Relaxed surfaces of Ba13Bi14Au14 (P-3m1)

Miller indices refer to the conventional cell with roughly a = 4.9 Å, c = 64.9 Å. A slab's termination, or an adsorbate's site, needn't be the most stable one. Unless it was free, the lattice is the bulk crystal's, which may come from another functional.

A (0001) slab (14 Au, 13 Ba and 14 Bi atoms), relaxed in r2SCAN:
41
Lattice="4.9183 0 0 -2.4592 4.2594 0 0 0 77.3837" pbc="T T F"
Bi 2.459 1.42 7.664
Au 0 2.84 8.09
Ba 0 0 10.178
Au 2.459 1.42 12.675
Bi 0 2.84 12.696
Ba 0 0 15.033
Bi 2.459 1.42 17.436
Au 0 2.84 17.42
Ba 0 0 19.782
Au 2.459 1.42 22.155
Bi 0 2.84 22.162
Ba 0 0 24.515
Bi 2.459 1.42 26.886
Au 0 2.84 26.883
Ba 0 0 29.242
Au 2.459 1.42 31.606
Bi 0 2.84 31.609
Ba 0 0 33.968
Bi 2.459 1.42 36.331
Au 0 2.84 36.331
Ba 0 0 38.692
Au 2.459 1.42 41.053
Bi 0 2.84 41.053
Ba 0 0 43.416
Bi 2.459 1.42 45.775
Au 0 2.84 45.778
Ba 0 0 48.141
Au 2.459 1.42 50.501
Bi 0 2.84 50.498
Ba 0 0 52.869
Bi 2.459 1.42 55.222
Au 0 2.84 55.229
Ba 0 0 57.602
Bi 0 2.84 59.947
Au 2.459 1.42 59.964
Ba 0 0 62.351
Bi 2.459 1.42 64.688
Au 0 2.84 64.709
Ba 0 0 67.205
Au 2.459 1.42 69.294
Bi 0 2.84 69.72
